Relaxed surfaces of TeSe2 (C2)

Miller indices refer to the conventional cell with roughly a = 8.1 Å, b = 4.4 Å, c = 5.3 Å, beta = 91.6°. A slab's termination, or an adsorbate's site, needn't be the most stable one. Unless it was free, the lattice is the bulk crystal's, which may come from another functional.

A (100) slab (6 Se and 3 Te atoms), relaxed in r2SCAN+rVV10:
9
Lattice="4.257 0 0 0 5.3453 0 0 0 23.6179" pbc="T T F"
Se 1.557 3.459 7.11
Te 4.24 5.32 7.966
Se 1.6 1.815 8.863
Se 3.722 3.578 10.93
Te 2.092 0.074 11.809
Se 3.722 1.914 12.688
Se 1.6 3.677 14.755
Te 4.24 0.173 15.651
Se 1.557 2.034 16.508
